Relaxed structures from a DFT study of an O vacancy holding one H in amorphous In-Ga-Zn oxide (In:Ga:Zn = 1:4:1)

They can include metastable forms and reference structures, such as a clean host or a free molecule. Learned potentials proposed many of the starting structures, and made any amorphous part.

A periodic cell (Ga48HIn12O101Zn12, charge +1), relaxed in r2SCAN:
174
Lattice="12.8856 0 0 0 12.8856 0 0 0 12.8856" pbc="T T T"
In 1.749 3.36 0.143
In 11.871 8.293 0.085
O 9.734 4.409 0.166
O 12.206 3.071 0.289
O 7.368 3.407 0.328
Ga 1.924 7.867 0.263
O 4.555 12.166 0.303
O 3.91 4.13 0.355
Ga 6.313 0.177 0.475
Ga 9.017 2.587 0.639
O 5.831 8.481 0.599
O 8.356 0.787 0.821
Ga 1.737 10.818 0.877
O 5.378 1.692 1.019
O 2.856 9.317 0.963
Ga 11.401 11.689 1.03
O 3.624 6.745 1.057
O 12.337 0.392 1.24
O 12.758 10.402 1.24
O 8.212 9.001 1.34
Ga 10.339 6.008 1.355
O 0.626 7.556 1.507
Ga 7.389 7.288 1.63
Zn 6.49 10.059 1.624
Ga 4.375 8.31 1.724
In 3.73 0.636 1.814
O 6.837 11.865 1.821
O 1.565 4.646 1.855
O 10.881 7.996 1.942
O 9.866 11.299 1.919
O 2.091 1.995 1.958
O 2.065 12.206 2.001
Ga 11.675 3.25 2.118
Zn 3.603 5.072 2.05
O 10.066 2.391 2.174
Ga 8.525 12.502 2.241
O 11.568 5.056 2.389
O 8.764 6.106 2.374
Ga 0.778 0.673 2.528
O 5.933 6.858 2.709
Zn 9.7 9.46 2.744
Zn 0.381 5.986 2.756
O 5.023 9.565 2.862
In 12.662 9.05 2.976
O 12.884 2.428 3.311
Ga 1.68 3.408 3.276
O 3.578 3.936 3.634
O 6.282 3.808 3.727
O 4.243 1.123 3.805
O 8.436 0.28 3.939
Zn 9.762 1.759 3.991
H 2.877 7.138 4.01
O 8.652 8.387 3.998
O 11.219 10.088 4.02
Ga 9.213 6.688 4.061
O 1.471 9.803 4.08
O 0.217 7.382 4.226
O 0.797 0.135 4.341
Ga 5.034 2.679 4.373
Ga 6.075 6.714 4.496
O 1.315 4.778 4.576
In 4.852 10.055 4.8
O 9.297 3.442 4.887
Ga 7.593 3.97 4.889
Ga 2.01 8.174 4.866
Ga 1.691 11.49 4.91
O 3.52 11.65 4.878
O 11.057 0.843 5.03
O 7.726 5.929 5.117
O 10.602 6.125 5.068
Ga 3.132 4.912 5.235
Ga 4.733 0.11 5.374
Ga 12.758 1.555 5.384
O 6.179 8.358 5.444
O 6.106 11.626 5.41
Ga 7.841 12.192 5.382
O 6.033 1.483 5.611
O 4.753 5.915 5.614
Ga 12.092 7.191 5.747
Zn 8.04 8.99 5.721
Ga 10.771 10.382 5.741
O 8.89 10.698 5.692
O 11.913 3.342 5.839
O 3.567 8.869 5.947
O 1.49 2.499 5.963
Ga 10.47 4.435 5.964
O 4.154 3.415 6.144
Ga 0.589 4.222 6.392
O 11.252 8.673 6.499
O 1.202 7.958 6.605
O 7.052 3.841 6.677
O 1.282 11.187 6.696
O 2.3 5.066 6.941
O 12.451 5.814 6.899
O 8.346 0.297 6.953
In 10.485 0.48 6.96
O 3.784 0.664 7.011
Ga 5.395 4.601 7.042
Ga 2.922 2.29 7.067
Ga 8.121 6.032 7.086
Zn 6.989 1.954 7.19
In 5.096 7.841 7.184
O 8.639 7.804 7.177
O 11.183 11.438 7.168
O 12.57 0.963 7.357
O 9.528 4.949 7.506
In 2.315 9.628 7.53
O 6.353 6.19 7.716
Ga 1.864 6.638 7.736
Ga 10.292 8.211 7.984
O 4.023 10.869 7.982
Zn 0.071 11.923 8.062
O 0.096 3.832 8.337
O 3.443 7.424 8.336
O 10.32 2.041 8.438
O 6.272 9.126 8.507
Ga 3.345 12.505 8.455
Ga 12.156 2.261 8.638
O 5.19 4.188 8.828
Ga 12.102 5.452 8.781
Ga 8.062 12.721 8.755
O 2.752 2.387 8.956
O 9.508 9.517 9.031
O 6.379 12.135 9.01
O 10.99 6.942 9.078
O 7.389 1.625 9.159
Ga 5.4 10.607 9.164
O 1.682 12.65 9.177
O 0.862 6.333 9.258
Ga 7.866 8.727 9.392
O 2.104 9.419 9.563
O 7.998 6.956 9.766
O 12.475 10.889 9.803
In 9.178 2.84 9.921
Ga 4.017 3.319 9.944
In 6.298 5.702 9.906
Zn 9.577 5.882 9.9
O 9.353 12.369 9.933
Ga 1.669 1.291 10.207
O 11.009 4.484 10.241
Zn 3.397 8.154 10.189
O 4.175 12.873 10.165
Ga 5.919 0.806 10.293
O 12.693 1.588 10.295
In 10.544 10.729 10.441
O 8.148 4.514 10.512
Ga 1.665 5.643 10.71
Ga 0.991 10.21 10.742
O 3.279 4.768 10.752
O 4.997 7.179 10.826
O 4.642 10.181 10.818
O 5.211 2.41 11.029
O 7.558 9.383 11.14
O 6.922 0.068 11.633
Zn 5.769 8.788 11.629
Ga 3.807 11.685 11.604
O 2.554 6.986 11.656
Zn 8.909 0.115 11.809
O 9.778 1.961 11.768
O 0.603 4.707 11.789
O 2.181 1.739 11.86
O 1.997 11.315 11.946
Ga 11.596 4.604 12.047
O 5.94 5.056 11.963
O 0.672 8.855 11.965
O 10.297 9.263 11.976
In 11.81 1.236 12.16
Ga 4.207 5.872 12.151
O 10.854 12.175 12.175
Ga 7.949 4.959 12.364
Ga 8.639 8.631 12.425
O 11.217 6.356 12.603
Ga 5.522 3.194 12.773
O 8.098 6.799 12.79

A periodic cell (Ga48HIn12O101Zn12, charge +1), relaxed in HSE06:
174
Lattice="12.8856 0 0 0 12.8856 0 0 0 12.8856" pbc="T T T"
In 1.76 3.366 0.141
In 11.867 8.282 0.089
O 9.73 4.408 0.162
O 12.196 3.068 0.274
O 7.369 3.41 0.318
O 3.924 4.134 0.346
Ga 1.919 7.876 0.262
O 4.546 12.178 0.303
Ga 6.307 0.174 0.477
Ga 9.012 2.589 0.642
O 5.829 8.499 0.6
O 8.358 0.791 0.828
Ga 1.736 10.827 0.878
O 5.373 1.689 1.004
O 2.848 9.32 0.969
Ga 11.409 11.695 1.035
O 3.641 6.748 1.051
O 12.344 0.397 1.234
O 8.214 8.991 1.342
O 12.767 10.416 1.253
Ga 10.346 5.983 1.352
O 0.632 7.564 1.51
Ga 7.405 7.281 1.637
Zn 6.494 10.049 1.648
Ga 4.371 8.323 1.706
In 3.73 0.648 1.811
O 1.578 4.643 1.845
O 6.848 11.859 1.805
O 10.9 8.008 1.94
O 9.875 11.311 1.925
O 2.096 1.998 1.952
Zn 3.614 5.066 2.043
O 2.07 12.222 1.989
Ga 11.682 3.243 2.103
O 10.069 2.399 2.171
Ga 8.525 12.503 2.239
O 11.579 5.047 2.379
O 8.787 6.112 2.376
Ga 0.783 0.679 2.526
O 5.961 6.85 2.713
Zn 9.715 9.456 2.743
Zn 0.385 5.991 2.751
O 5.025 9.54 2.878
In 12.666 9.054 2.977
O 0.008 2.431 3.296
Ga 1.684 3.414 3.264
O 3.577 3.93 3.636
O 6.287 3.781 3.73
O 4.256 1.115 3.795
O 8.438 0.267 3.942
Zn 9.751 1.764 3.988
H 2.876 7.148 4.029
O 8.659 8.383 3.998
O 11.228 10.082 4.026
Ga 9.213 6.687 4.065
O 1.462 9.811 4.091
O 0.214 7.394 4.232
O 0.792 0.14 4.342
Ga 5.032 2.67 4.378
Ga 6.07 6.723 4.498
O 1.323 4.771 4.569
In 4.84 10.06 4.798
O 9.28 3.443 4.893
Ga 7.582 3.979 4.897
Ga 2.001 8.188 4.88
Ga 1.686 11.497 4.92
O 3.514 11.65 4.881
O 11.051 0.871 5.044
O 7.721 5.932 5.116
O 10.6 6.123 5.07
Ga 3.131 4.904 5.232
Ga 4.727 0.107 5.373
Ga 12.755 1.563 5.391
O 6.168 8.359 5.448
O 6.102 11.623 5.395
Ga 7.838 12.186 5.384
O 6.018 1.475 5.621
O 4.752 5.905 5.601
Ga 12.085 7.189 5.744
Zn 8.034 8.988 5.713
Ga 10.766 10.377 5.739
O 8.888 10.696 5.688
O 11.91 3.36 5.832
O 1.478 2.502 5.98
Ga 10.457 4.434 5.957
O 3.574 8.886 5.959
O 4.148 3.414 6.147
Ga 0.586 4.228 6.386
O 11.247 8.669 6.498
O 1.216 7.975 6.617
O 7.034 3.837 6.676
O 1.288 11.186 6.705
O 2.296 5.073 6.929
O 12.476 5.83 6.901
O 8.351 0.282 6.963
In 10.483 0.483 6.959
O 3.769 0.663 7.01
Ga 5.387 4.609 7.038
Ga 2.918 2.292 7.068
Ga 8.108 6.048 7.081
O 11.181 11.449 7.149
Zn 6.995 1.95 7.187
O 8.638 7.811 7.175
In 5.097 7.853 7.188
O 12.55 0.971 7.365
O 9.509 4.958 7.49
In 2.32 9.636 7.535
O 6.342 6.198 7.703
Ga 1.864 6.641 7.73
Ga 10.292 8.208 7.982
O 4.015 10.875 8.005
Zn 0.068 11.926 8.062
O 0.078 3.83 8.325
O 3.447 7.423 8.325
O 10.306 2.028 8.458
O 6.272 9.128 8.515
Ga 3.343 12.514 8.464
Ga 12.139 2.265 8.647
O 5.183 4.212 8.827
Ga 12.118 5.456 8.781
Ga 8.062 12.717 8.764
O 2.76 2.398 8.955
O 9.514 9.496 9.048
O 6.383 12.132 9.022
O 10.99 6.929 9.058
O 7.391 1.615 9.164
Ga 5.4 10.61 9.17
O 1.683 12.674 9.179
O 0.879 6.319 9.26
Ga 7.867 8.712 9.392
O 2.094 9.412 9.56
O 7.99 6.934 9.738
Zn 9.573 5.848 9.846
O 12.469 10.885 9.816
In 9.16 2.814 9.937
Ga 4.021 3.331 9.944
In 6.292 5.704 9.903
O 9.337 12.336 9.947
Ga 1.662 1.314 10.202
O 11.025 4.487 10.238
Zn 3.387 8.136 10.179
O 4.181 12.868 10.169
Ga 5.918 0.801 10.301
O 12.687 1.596 10.303
O 8.157 4.499 10.504
In 10.546 10.717 10.45
Ga 1.669 5.642 10.722
Ga 0.988 10.201 10.744
O 3.282 4.774 10.757
O 4.994 7.172 10.827
O 4.649 10.187 10.821
O 5.215 2.414 11.016
O 7.564 9.35 11.139
O 6.92 0.073 11.641
Zn 5.768 8.784 11.627
Ga 3.809 11.682 11.606
O 2.549 6.989 11.663
Zn 8.909 0.106 11.821
O 2.185 1.772 11.842
O 9.773 1.955 11.77
O 0.613 4.705 11.797
O 5.947 5.054 11.944
O 2.003 11.3 11.944
Ga 11.605 4.604 12.038
O 0.659 8.858 11.976
O 10.297 9.255 11.982
In 11.802 1.236 12.16
Ga 4.215 5.872 12.15
O 10.861 12.177 12.182
Ga 7.952 4.956 12.352
Ga 8.641 8.623 12.433
O 11.229 6.347 12.617
Ga 5.527 3.191 12.762
O 8.097 6.792 12.796

A periodic cell (Ga48HIn12O101Zn12, net moment 1 μB), relaxed in r2SCAN:
174
Lattice="12.8856 0 0 0 12.8856 0 0 0 12.8856" pbc="T T T"
O 9.72 4.415 0.147
In 11.882 8.284 0.07
In 1.722 3.347 0.157
Ga 1.953 7.865 0.24
O 12.188 3.093 0.298
O 7.378 3.363 0.281
O 4.556 12.185 0.277
Ga 6.327 0.169 0.438
O 3.87 4.03 0.356
Ga 9.057 2.571 0.593
O 5.763 8.41 0.672
O 8.409 0.772 0.782
O 2.876 9.31 0.942
Ga 1.767 10.805 0.868
O 5.402 1.672 1.027
O 3.639 6.684 0.976
Ga 11.431 11.699 1.001
O 12.784 10.406 1.228
O 12.352 0.398 1.255
Ga 10.311 6.012 1.332
O 8.198 8.997 1.312
O 0.633 7.541 1.465
Ga 7.318 7.305 1.591
Zn 6.462 10.052 1.575
O 6.867 11.855 1.76
In 3.768 0.631 1.868
O 1.542 4.622 1.855
O 10.891 7.99 1.925
Ga 4.303 8.239 1.929
O 9.891 11.287 1.879
O 2.114 1.993 1.981
Zn 3.576 5.045 2.022
O 2.1 12.201 1.99
Ga 11.667 3.247 2.121
O 10.051 2.407 2.166
Ga 8.547 12.488 2.204
O 8.735 6.136 2.348
O 11.537 5.059 2.364
Ga 0.803 0.662 2.521
Zn 0.351 5.971 2.73
O 5.909 6.866 2.741
Zn 9.712 9.454 2.708
O 5.067 9.66 2.844
In 12.706 9.057 2.958
O 12.876 2.412 3.309
Ga 1.671 3.408 3.31
H 3.199 7.782 3.338
O 3.515 4.041 3.703
O 6.232 3.848 3.765
O 8.425 0.269 3.903
O 4.213 1.19 3.853
Zn 9.732 1.767 3.97
Ga 9.235 6.705 4.03
O 8.681 8.407 3.993
O 11.242 10.076 3.993
O 1.496 9.788 4.086
O 0.292 7.383 4.184
O 0.796 0.112 4.325
Ga 4.961 2.764 4.468
O 1.161 4.782 4.536
Ga 6.108 6.723 4.516
O 9.291 3.466 4.85
Ga 2.124 8.095 4.775
In 4.87 10.075 4.786
Ga 7.582 3.978 4.886
Ga 1.708 11.476 4.896
O 3.535 11.674 4.872
O 11.035 0.828 4.976
O 10.649 6.149 5.012
Ga 2.989 5.28 5.121
O 7.761 5.942 5.108
Ga 12.742 1.539 5.339
Ga 4.74 0.142 5.391
O 6.205 8.384 5.445
O 6.104 11.646 5.428
Ga 7.834 12.203 5.363
O 6.06 1.494 5.614
O 4.806 5.951 5.653
Ga 12.165 7.219 5.728
Zn 8.062 8.999 5.715
Ga 10.779 10.372 5.708
O 8.902 10.714 5.662
O 1.481 2.493 5.928
O 11.882 3.313 5.855
Ga 10.48 4.466 5.915
O 3.585 8.847 5.905
O 4.191 3.398 6.189
Ga 0.576 4.209 6.352
O 11.259 8.671 6.479
O 1.196 7.952 6.578
O 7.068 3.873 6.685
O 1.303 11.194 6.686
O 8.336 0.284 6.946
In 10.462 0.457 6.905
O 2.292 5.044 6.895
O 12.446 5.813 6.869
O 3.773 0.683 7.023
Ga 2.917 2.327 7.045
Ga 5.381 4.613 7.027
Ga 8.133 6.026 7.076
O 11.185 11.426 7.139
Zn 6.989 1.978 7.196
In 5.113 7.827 7.169
O 8.644 7.808 7.173
O 12.544 0.951 7.28
O 9.567 4.976 7.471
In 2.31 9.603 7.487
O 6.382 6.197 7.74
Ga 1.86 6.623 7.7
Ga 10.295 8.217 7.97
O 4.022 10.856 7.968
Zn 0.064 11.919 8.031
O 10.251 2.069 8.339
O 0.088 3.837 8.306
O 3.442 7.412 8.305
Ga 3.33 12.491 8.439
Ga 12.087 2.285 8.504
O 6.276 9.12 8.504
Ga 12.091 5.457 8.742
O 5.189 4.216 8.83
Ga 8.055 12.731 8.753
O 2.715 2.399 8.974
O 9.509 9.518 9.034
O 6.378 12.122 9.013
O 11.002 6.954 9.071
O 1.665 12.645 9.145
O 7.373 1.629 9.154
O 0.863 6.316 9.228
Ga 5.394 10.594 9.16
Ga 7.863 8.738 9.405
O 2.122 9.426 9.532
O 8.022 6.973 9.796
O 12.484 10.857 9.761
In 9.221 2.843 9.924
Ga 4.018 3.341 9.913
In 6.322 5.712 9.907
Zn 9.597 5.911 9.937
O 9.358 12.37 9.92
Ga 1.553 1.311 10.123
O 12.574 1.538 10.118
O 10.998 4.489 10.226
Zn 3.41 8.15 10.156
O 4.159 12.854 10.157
Ga 5.905 0.796 10.277
In 10.564 10.738 10.434
O 8.146 4.51 10.499
Ga 1.646 5.647 10.699
Ga 0.997 10.194 10.716
O 3.246 4.737 10.781
O 5.006 7.169 10.818
O 4.651 10.159 10.821
O 5.135 2.375 11.03
O 7.525 9.374 11.156
O 6.952 0.105 11.606
O 2.543 7.003 11.601
Ga 3.805 11.659 11.594
O 9.862 1.97 11.749
Zn 5.743 8.766 11.704
Zn 8.98 0.147 11.789
O 0.592 4.701 11.777
O 1.609 1.596 11.923
O 0.671 8.847 11.938
O 2 11.295 11.929
Ga 11.583 4.597 12.042
O 5.91 5.022 11.964
O 10.298 9.26 11.962
In 12.032 1.237 12.127
Ga 4.2 5.879 12.14
O 10.947 12.192 12.136
Ga 7.936 4.942 12.355
Ga 8.642 8.62 12.409
O 11.189 6.359 12.572
Ga 5.516 3.168 12.766
O 8.06 6.788 12.765

A periodic cell (Ga48HIn12O101Zn12, net moment 1 μB), relaxed in HSE06:
174
Lattice="12.8856 0 0 0 12.8856 0 0 0 12.8856" pbc="T T T"
O 9.714 4.416 0.144
In 11.882 8.27 0.073
In 1.729 3.349 0.154
Ga 1.954 7.871 0.245
O 12.178 3.09 0.284
O 7.376 3.367 0.273
O 3.876 4.03 0.345
O 4.55 12.195 0.28
Ga 6.32 0.165 0.441
Ga 9.051 2.574 0.595
O 5.769 8.415 0.675
O 8.412 0.776 0.788
Ga 1.773 10.812 0.873
O 5.395 1.67 1.013
O 3.649 6.685 0.968
O 2.873 9.31 0.952
Ga 11.441 11.704 1.005
O 12.363 0.402 1.249
O 12.797 10.42 1.244
Ga 10.313 5.991 1.328
O 8.203 8.989 1.311
O 0.638 7.547 1.469
Ga 7.324 7.303 1.589
Zn 6.47 10.045 1.595
O 6.881 11.851 1.743
O 1.547 4.618 1.844
In 3.768 0.646 1.866
O 10.91 8 1.921
Ga 4.308 8.242 1.922
O 9.904 11.3 1.886
O 2.119 1.996 1.982
Zn 3.578 5.038 2.012
O 2.108 12.216 1.981
Ga 11.672 3.242 2.108
O 10.053 2.415 2.163
Ga 8.55 12.489 2.201
O 8.75 6.146 2.345
O 11.543 5.051 2.356
Ga 0.809 0.667 2.521
Zn 0.352 5.974 2.73
O 5.927 6.865 2.742
Zn 9.727 9.45 2.705
O 5.076 9.644 2.858
In 12.712 9.062 2.958
O 12.883 2.416 3.296
Ga 1.67 3.415 3.3
H 3.209 7.778 3.345
O 3.508 4.044 3.708
O 4.224 1.185 3.847
O 6.229 3.825 3.77
O 8.429 0.256 3.905
Zn 9.721 1.772 3.966
Ga 9.231 6.704 4.03
O 8.691 8.404 3.994
O 11.252 10.068 3.999
O 1.492 9.794 4.092
O 0.288 7.396 4.192
O 0.793 0.116 4.326
Ga 4.957 2.757 4.479
O 1.16 4.781 4.526
Ga 6.099 6.733 4.517
Ga 2.116 8.109 4.791
In 4.86 10.081 4.783
O 9.271 3.468 4.851
Ga 7.568 3.986 4.893
Ga 1.704 11.48 4.904
O 3.53 11.674 4.88
O 11.03 0.854 4.99
O 10.641 6.146 5.013
Ga 2.981 5.287 5.112
O 7.751 5.946 5.104
Ga 12.739 1.546 5.345
Ga 4.736 0.139 5.391
O 6.195 8.385 5.449
O 6.101 11.643 5.415
Ga 7.832 12.198 5.366
O 6.049 1.485 5.625
O 4.802 5.947 5.644
Ga 12.153 7.218 5.721
Zn 8.056 8.998 5.707
Ga 10.775 10.367 5.706
O 8.901 10.713 5.66
O 11.876 3.331 5.845
O 1.468 2.496 5.944
Ga 10.463 4.464 5.907
O 3.591 8.863 5.913
O 4.19 3.391 6.197
Ga 0.569 4.216 6.342
O 11.253 8.667 6.481
O 1.21 7.97 6.586
O 7.05 3.869 6.683
O 1.306 11.188 6.692
In 10.462 0.46 6.904
O 2.286 5.051 6.879
O 12.467 5.83 6.867
O 8.344 0.269 6.956
O 3.759 0.682 7.024
Ga 2.912 2.327 7.047
Ga 5.372 4.619 7.022
Ga 8.121 6.043 7.069
O 11.185 11.437 7.122
Zn 6.992 1.976 7.197
In 5.113 7.834 7.169
O 8.644 7.814 7.17
O 12.528 0.959 7.289
O 9.547 4.985 7.453
In 2.317 9.61 7.492
O 6.372 6.202 7.728
Ga 1.86 6.626 7.69
Ga 10.293 8.212 7.969
O 4.014 10.862 7.993
Zn 0.064 11.92 8.031
O 0.067 3.837 8.291
O 3.445 7.413 8.293
O 10.244 2.054 8.362
Ga 3.331 12.5 8.449
Ga 12.076 2.287 8.516
O 6.274 9.12 8.51
Ga 12.106 5.461 8.737
O 5.181 4.239 8.828
Ga 8.057 12.727 8.763
O 2.722 2.408 8.976
O 6.383 12.119 9.024
O 11 6.941 9.053
O 9.516 9.496 9.051
O 1.667 12.667 9.147
O 7.378 1.619 9.16
O 0.879 6.3 9.226
Ga 5.396 10.596 9.167
Ga 7.862 8.724 9.405
O 2.112 9.418 9.529
O 8.012 6.952 9.766
O 12.481 10.855 9.777
In 9.213 2.829 9.938
Ga 4.022 3.353 9.911
In 6.316 5.713 9.902
Zn 9.59 5.881 9.888
O 9.343 12.335 9.935
Ga 1.555 1.326 10.125
O 12.579 1.556 10.132
Zn 3.4 8.133 10.147
O 11.007 4.487 10.225
O 4.166 12.851 10.163
Ga 5.908 0.792 10.284
In 10.567 10.727 10.444
O 8.151 4.499 10.493
Ga 1.649 5.646 10.708
Ga 0.997 10.184 10.721
O 3.248 4.743 10.782
O 5.002 7.161 10.818
O 4.66 10.163 10.826
O 5.14 2.38 11.017
O 7.532 9.342 11.157
O 6.949 0.11 11.615
O 2.536 7.004 11.607
Ga 3.81 11.656 11.597
O 9.854 1.967 11.75
Zn 5.742 8.757 11.703
Zn 8.98 0.142 11.798
O 0.599 4.697 11.782
O 1.619 1.617 11.918
O 5.913 5.02 11.947
O 2.01 11.279 11.93
Ga 11.59 4.597 12.034
O 0.662 8.849 11.951
O 10.303 9.253 11.968
In 12.024 1.238 12.127
Ga 4.204 5.877 12.138
O 10.957 12.195 12.141
Ga 7.937 4.939 12.344
Ga 8.649 8.612 12.415
O 11.199 6.351 12.584
Ga 5.517 3.167 12.754
O 8.062 6.782 12.766

A periodic cell (Ga48HIn12O101Zn12, charge -1), relaxed in r2SCAN:
174
Lattice="12.8856 0 0 0 12.8856 0 0 0 12.8856" pbc="T T T"
In 11.897 8.314 0.033
In 1.932 3.483 0.134
O 9.816 4.389 0.14
Ga 1.937 7.921 0.167
O 12.248 3.032 0.259
O 4.592 12.18 0.268
O 7.439 3.442 0.383
Ga 6.343 0.153 0.458
O 4.078 4.158 0.5
O 3.495 6.807 0.636
O 5.694 8.581 0.555
Ga 9.066 2.587 0.653
O 8.386 0.782 0.831
Ga 1.683 10.834 0.803
O 2.823 9.365 1.016
O 5.451 1.661 1.052
Ga 11.396 11.716 1.066
O 12.357 0.411 1.215
O 8.281 9.013 1.29
Ga 10.488 6.026 1.365
O 0.659 7.575 1.449
O 12.759 10.499 1.37
Zn 6.537 10.013 1.528
Ga 4.259 8.277 1.679
In 3.78 0.639 1.826
O 2.134 2.013 1.846
Ga 7.637 7.251 1.793
O 6.845 11.827 1.8
O 1.71 4.704 1.864
O 10.934 8.011 1.891
O 9.867 11.308 1.944
O 2.101 12.226 1.93
Ga 11.745 3.21 2.087
Zn 3.749 5.261 2.146
O 10.112 2.393 2.191
O 11.709 5.019 2.332
Ga 8.513 12.492 2.253
O 8.975 6.017 2.427
Ga 0.829 0.673 2.483
Zn 9.758 9.453 2.734
Zn 0.476 5.982 2.764
O 4.416 6.9 3.013
In 12.698 9.037 2.957
O 5.309 9.332 2.966
O 0.077 2.393 3.278
Ga 1.756 3.423 3.255
Ga 6.065 7.512 3.62
O 6.309 3.688 3.669
O 3.563 3.94 3.713
O 4.215 1.145 3.815
O 8.436 0.255 3.95
Zn 9.731 1.77 4.01
O 11.271 10.103 4.009
O 8.863 8.361 4.073
O 1.521 9.732 4.073
Ga 9.232 6.603 4.153
O 0.188 7.373 4.213
O 0.81 0.082 4.29
Ga 4.99 2.716 4.424
H 2.675 6.772 4.504
O 1.236 4.732 4.55
In 4.855 10.084 4.816
O 3.528 11.653 4.769
Ga 7.515 4.04 4.9
Ga 1.966 8.116 4.944
Ga 1.703 11.444 4.878
O 11.07 0.804 4.979
O 9.2 3.352 4.994
O 10.664 6.003 5.077
Ga 3.09 5.05 5.233
O 7.838 5.878 5.175
Ga 12.771 1.516 5.326
O 6.202 8.384 5.333
Ga 4.721 0.123 5.365
O 6.093 11.639 5.432
Ga 7.832 12.17 5.392
O 6.041 1.452 5.613
Ga 12.081 7.12 5.744
Zn 8.054 8.904 5.75
Ga 10.742 10.319 5.712
O 8.861 10.655 5.688
O 11.872 3.266 5.832
O 1.458 2.44 5.937
O 4.64 5.851 5.919
O 3.557 8.854 5.881
Ga 10.423 4.352 5.999
O 4.155 3.334 6.16
Ga 0.556 4.163 6.35
O 11.203 8.605 6.464
O 6.984 3.851 6.715
O 1.134 7.955 6.659
O 1.32 11.15 6.667
O 8.372 0.277 6.945
In 10.504 0.432 6.912
O 2.22 4.994 6.939
O 12.445 5.756 6.902
O 3.725 0.618 6.962
Ga 2.91 2.281 7.033
In 5.082 7.645 6.993
Ga 5.291 4.56 7.139
Ga 8.081 5.93 7.058
O 11.184 11.383 7.123
Zn 7.003 1.961 7.16
O 8.609 7.731 7.249
O 12.576 0.889 7.35
In 2.366 9.586 7.519
O 9.523 4.886 7.58
Ga 1.846 6.59 7.721
O 6.39 6.153 7.824
O 4.064 10.871 7.916
Ga 10.289 8.157 7.981
Zn 0.086 11.874 8.01
O 0.064 3.746 8.312
O 3.386 7.517 8.261
O 6.27 9.048 8.422
Ga 3.379 12.485 8.44
O 10.341 1.94 8.464
Ga 12.172 2.171 8.642
Ga 8.079 12.705 8.743
Ga 12.097 5.374 8.764
O 2.752 2.407 8.894
O 5.049 4.179 8.941
O 9.504 9.479 9.01
O 6.409 12.098 8.991
O 7.409 1.609 9.143
O 11.007 6.898 9.071
Ga 5.45 10.551 9.072
O 0.845 6.227 9.216
O 1.722 12.631 9.19
Ga 7.85 8.654 9.335
O 2.114 9.57 9.546
Zn 9.565 5.83 9.817
O 12.451 10.971 9.77
In 9.209 2.827 9.9
In 6.298 5.659 9.91
O 8.013 6.946 9.934
O 9.36 12.344 9.932
O 4.22 0.044 10.133
Ga 1.723 1.33 10.13
Zn 3.389 8.214 10.119
Ga 3.891 3.255 10.153
O 11.029 4.438 10.236
Ga 5.96 0.85 10.291
O 12.758 1.554 10.331
In 10.534 10.695 10.416
O 8.175 4.471 10.516
Ga 1.643 5.713 10.739
O 4.66 10.197 10.74
Ga 1.017 10.388 10.702
O 4.949 7.164 10.793
O 3.27 4.845 10.916
O 5.319 2.45 11.085
O 7.54 9.363 11.1
O 2.211 7.302 11.368
O 2.542 2.175 11.511
O 6.954 0.055 11.617
Zn 5.746 8.768 11.586
Ga 3.876 11.701 11.554
Zn 8.927 0.088 11.81
O 9.78 1.937 11.76
O 0.631 4.719 11.823
O 10.293 9.219 11.917
O 2.046 11.474 11.916
Ga 11.628 4.582 12.042
O 6.039 5.089 11.977
Ga 4.328 5.873 12.146
O 0.649 9.245 12.116
In 11.786 1.222 12.153
O 10.85 12.15 12.191
Ga 8.023 4.974 12.366
Ga 8.625 8.579 12.367
O 11.287 6.361 12.577
Ga 5.612 3.193 12.849
O 8.189 6.78 12.882
